Relaxed structures from a DFT study of these cases:
- MoCl5 adsorbed on a full inhibitor layer of C6H6 (bound by C6H6 → C6H5* + ½ H2; 2.6 per nm²) on bare Mo(110)
- the reaction MoCl5 → MoCl4* + Cl* at a full inhibitor layer of C6H6 (bound by C6H6 → C6H5* + ½ H2; 2.6 per nm²) on bare Mo(110)
- MoCl5 adsorbed on a full inhibitor layer of C6H6 (bound by C6H6 → C6H5* + ½ H2; 2.6 per nm²), less one molecule per cell, on bare Mo(110)
- the reaction MoCl5 → MoCl4* + Cl* at a full inhibitor layer of C6H6 (bound by C6H6 → C6H5* + ½ H2; 2.6 per nm²), less one molecule per cell, on bare Mo(110)

They can include metastable forms and reference structures, such as a clean host or a free molecule. Learned potentials proposed many of the starting structures, and made any amorphous part.

A slab (C18Cl5H15Mo89), relaxed in r2SCAN+rVV10 with the first 44 atoms held:
127
Lattice="12.9631 0 0 -6.1003 11.8623 0 0 0 25" pbc="T T F"
Mo 6.482 0 6
Mo 9.15 0.539 6
Mo 11.819 1.078 6
Mo 1.525 1.618 6
Mo 4.194 2.157 6
Mo 6.863 2.696 6
Mo 9.532 3.235 6
Mo -0.762 3.774 6
Mo 1.906 4.314 6
Mo 4.575 4.853 6
Mo 7.244 5.392 6
Mo -3.05 5.931 6
Mo -0.381 6.47 6
Mo 2.288 7.01 6
Mo 4.957 7.549 6
Mo 7.625 8.088 6
Mo -2.669 8.627 6
Mo 0 9.166 6
Mo 2.669 9.706 6
Mo 5.338 10.245 6
Mo -4.957 10.784 6
Mo -2.288 11.323 6
Mo 0 0 8.223
Mo 2.669 0.539 8.223
Mo 5.338 1.078 8.223
Mo 8.007 1.618 8.223
Mo 10.676 2.157 8.223
Mo 0.381 2.696 8.223
Mo 3.05 3.235 8.223
Mo 5.719 3.774 8.223
Mo 8.388 4.314 8.223
Mo -1.906 4.853 8.223
Mo 0.763 5.392 8.223
Mo 3.431 5.931 8.223
Mo 6.1 6.47 8.223
Mo 8.769 7.01 8.223
Mo -1.525 7.549 8.223
Mo 1.144 8.088 8.223
Mo 3.813 8.627 8.223
Mo 6.482 9.166 8.223
Mo -3.813 9.706 8.223
Mo -1.144 10.245 8.223
Mo 1.525 10.784 8.223
Mo 4.194 11.323 8.223
Mo 11.795 1.083 10.43
Mo 6.85 2.698 10.43
Mo -0.737 3.775 10.409
Mo 1.927 4.322 10.428
Mo 4.604 4.856 10.449
Mo -0.363 6.434 10.445
Mo 2.293 7.03 10.441
Mo -2.682 8.607 10.436
Mo 2.673 9.732 10.407
Mo 6.482 0.013 10.484
Mo 9.115 0.517 10.484
Mo 1.519 1.609 10.467
Mo 4.184 2.164 10.452
Mo 9.546 3.246 10.491
Mo 7.268 5.4 10.467
Mo -3.046 5.956 10.456
Mo 4.947 7.538 10.469
Mo 7.591 8.096 10.461
Mo 0.017 9.18 10.474
Mo 5.334 10.263 10.472
Mo -4.959 10.79 10.464
Mo -2.291 11.303 10.489
Mo 10.672 2.156 12.53
Mo 0.422 2.692 12.55
Mo 3.091 3.237 12.604
Mo 5.769 3.81 12.555
Mo 8.429 4.274 12.597
Mo 0.768 5.382 12.61
Mo -1.462 7.548 12.626
Mo 1.153 8.049 12.566
Mo 3.808 8.591 12.605
Mo 6.491 9.239 12.581
Mo -1.151 10.255 12.641
Mo 4.162 11.32 12.643
Mo -0.038 0.075 12.668
Mo 2.622 0.474 12.657
Mo 5.398 1.051 12.684
Mo 7.984 1.706 12.724
Mo -1.836 4.775 12.735
Mo 3.398 5.862 12.65
Mo 8.783 7.043 12.719
Mo -3.742 9.7 12.697
Mo 6.15 6.432 12.827
Mo 1.629 10.645 12.779
C -2.742 6.406 14.17
C 0.029 11.482 14.165
C 4.273 7.347 14.274
Cl 3.642 1.753 14.512
C 6.694 0.97 14.57
C 5.563 4.965 14.682
C 10.087 5.04 14.669
C -0.425 5.1 14.666
Cl 5.816 10.646 14.747
Mo -4.757 11.016 14.686
C 2.655 11.516 14.731
C 8.122 0.977 14.821
C 4.082 4.963 14.803
C 3.449 6.23 14.785
C -0.397 6.58 14.802
C -1.654 7.235 14.766
C 5.63 7.373 14.841
C 0.537 10.308 14.828
Cl 0.384 1.588 14.883
H 6.065 4.022 14.936
C -1.664 4.368 14.95
H 0.473 4.567 14.989
H 9.118 4.609 14.966
Cl -4.327 8.646 14.988
C 6.274 6.153 15.097
H -0.076 9.46 15.126
C 1.919 10.326 15.082
H 3.69 11.507 15.06
H 6.051 8.29 15.22
H 6.112 1.591 15.251
H 3.613 4.141 15.331
H 2.519 6.413 15.309
H -1.626 3.393 15.424
H 0.417 7.031 15.368
H -1.876 8.094 15.388
H 2.434 9.471 15.508
H 8.502 1.666 15.573
H 7.234 6.103 15.597
Cl -3.441 11.367 16.59
